Relaxed structures: P42/mnm TaO2(100) on Imm2 Cu2SnTe3(121)

4 cells of TaO2(100) on 1 of Cu2SnTe3(121), with [012] along [10-1]; the film is strained by −0.7% and −2.3% in the plane and +2.1% along its normal. The learned potential PET-MAD placed the film on the substrate, for up to three pairs of terminations. DFT then relaxed up to 6 Å on each side of the interface, with the rest of the substrate held and the rest of the film rigid, and the same atoms of each slab alone.

The interface (8 Cu, 40 O, 4 Sn, 20 Ta and 12 Te atoms), relaxed in r2SCAN+rVV10:
84
Lattice="7.4419 0 0 1.179 7.3609 0 0 0 38.4" pbc="T T F"
Te 1.252 3.484 6.666
Te 4.723 5.602 7.713
Cu 3.362 3.556 8.135
Cu 1.919 1.595 8.197
Sn 7.313 5.026 8.497
Te 7.372 0.136 8.819
Cu 3.55 6.914 9.624
Te 3.842 1.755 9.918
Cu 6.296 1.415 10.706
Te 7.188 3.768 11.078
Sn 2.49 3.436 11.695
Te 3.724 5.897 12.013
Cu 6.079 5.315 12.816
Te 6.293 0.097 12.879
Cu 2.377 7.033 13.889
Te 2.162 2.076 14.207
Sn 4.933 1.774 14.63
Te 6.314 4.139 15.105
Te 2.416 5.582 16.048
Cu 4.891 5.83 16.255
Cu 0.936 3.287 16.426
Sn 0.289 0.707 16.968
Te 4.834 0.547 17.092
O 7.447 0.143 19.148
Te 0.796 3.624 19.056
O 2.609 1.112 19.258
O 4.172 3.948 19.451
O 6.158 6.021 19.679
Ta 3.281 2.474 20.398
Ta 7.907 6.283 20.473
Ta 5.556 4.483 20.596
Ta 1.164 0.915 20.655
O 5.147 2.63 21.408
O 2.221 6.376 21.475
O 2.971 0.899 21.691
O 7.3 4.646 21.701
O 2.559 3.588 21.946
O 6.964 7.272 21.914
O 4.721 5.443 22.013
O 0.319 1.923 22.054
Ta 5.951 1.644 23.035
Ta 5.171 7.264 23.024
Ta 0.852 3.646 23.081
Ta 2.9 5.307 23.053
O 6.391 3.432 24.037
O 4.22 1.643 24.077
O 1.173 5.415 24.076
O 3.314 7.112 24.064
O 6.899 0.712 24.537
O 1.581 2.553 24.584
O 3.794 4.383 24.551
O 5.919 6.207 24.567
Ta 1.257 0.773 25.559
Ta 3.412 2.613 25.559
Ta 5.568 4.453 25.559
Ta 7.723 6.294 25.559
O 3.06 0.836 26.585
O 5.216 2.677 26.585
O 7.371 4.517 26.585
O 2.084 6.357 26.585
O 0.444 1.733 27.114
O 2.599 3.573 27.114
O 4.755 5.413 27.114
O 6.91 7.254 27.114
Ta 6.05 1.709 28.069
Ta 0.763 3.549 28.069
Ta 2.918 5.389 28.069
Ta 5.073 7.23 28.069
O 4.192 1.695 29.069
O 6.347 3.535 29.069
O 1.061 5.376 29.069
O 3.216 7.216 29.069
O 6.745 0.886 29.803
O 1.458 2.726 29.803
O 3.614 4.566 29.803
O 5.769 6.406 29.803
Ta 1.222 0.824 30.483
Ta 3.377 2.665 30.483
Ta 5.532 4.505 30.483
Ta 7.687 6.345 30.483
O 2.587 1.406 31.727
O 4.742 3.246 31.727
O 6.898 5.086 31.727
O 1.611 6.927 31.727

The strained slab of P42/mnm TaO2(100) alone (40 O and 20 Ta atoms), relaxed in r2SCAN+rVV10:
60
Lattice="7.4419 0 0 1.179 7.3609 0 0 0 25.6" pbc="T T F"
O 4.285 3.876 6.555
O 6.343 5.642 6.559
O 7.221 0.316 6.838
O 1.947 2.169 6.839
Ta 3.59 2.654 7.804
Ta 7.663 6.134 7.804
Ta 1.231 0.813 7.927
Ta 5.556 4.473 8.018
O 3.167 0.73 8.554
O 5.427 2.501 8.587
O 7.524 4.294 8.586
O 2.186 6.247 8.554
O 2.691 3.543 9.226
O 6.931 7.163 9.226
O 4.706 5.476 9.331
O 0.471 1.708 9.366
Ta 6.001 1.613 10.327
Ta 0.864 3.582 10.327
Ta 2.83 5.317 10.31
Ta 5.158 7.306 10.31
O 4.185 1.736 11.236
O 6.397 3.484 11.228
O 1.028 5.394 11.236
O 3.249 7.184 11.206
O 6.892 0.734 11.836
O 1.588 2.56 11.835
O 3.749 4.43 11.817
O 5.886 6.254 11.817
Ta 1.258 0.783 12.809
Ta 3.413 2.624 12.809
Ta 5.568 4.464 12.809
Ta 7.723 6.304 12.809
O 3.061 0.847 13.836
O 5.216 2.687 13.836
O 7.371 4.527 13.836
O 2.084 6.367 13.836
O 0.445 1.743 14.364
O 2.6 3.583 14.364
O 4.755 5.424 14.364
O 6.91 7.264 14.364
Ta 6.05 1.719 15.319
Ta 0.763 3.559 15.319
Ta 2.919 5.4 15.319
Ta 5.074 7.24 15.319
O 4.193 1.706 16.319
O 6.348 3.546 16.319
O 1.061 5.386 16.319
O 3.216 7.226 16.319
O 6.746 0.896 17.053
O 1.459 2.736 17.053
O 3.614 4.576 17.053
O 5.769 6.416 17.053
Ta 1.222 0.835 17.733
Ta 3.377 2.675 17.733
Ta 5.533 4.515 17.733
Ta 7.688 6.355 17.733
O 2.588 1.416 18.978
O 4.743 3.256 18.978
O 6.898 5.097 18.978
O 1.611 6.937 18.978
